Relaxed structures from a DFT study of the gas-phase abstraction NiCl2 + SiH3 → NiCl + SiH3Cl

They can include metastable forms and fragments. Learned potentials proposed many of the starting structures.

The products' complex (2 Cl, 3 H, 1 Ni and 1 Si atoms, doublet), relaxed in ωB97X-D3(BJ):
7
pbc="F F F"
Ni 0.299 1.183 0.411
Cl 0.861 3.086 1.105
Cl 0.834 -2.458 -0.075
Si -0.308 -0.811 -0.335
H -0.631 -0.148 1.028
H -1.541 -1.148 -1.06
H 0.486 0.295 -1.074

An intermediate (2 Cl, 3 H, 1 Ni and 1 Si atoms, doublet), relaxed in ωB97X-D3(BJ):
7
pbc="F F F"
Ni 0.016 1.759 -0.014
Cl 1.377 2.593 -1.364
Cl -1.281 0.493 1.261
Si -0.169 -0.968 0.168
H -0.477 -0.814 -1.265
H -0.722 -2.236 0.695
H 1.256 -0.827 0.519
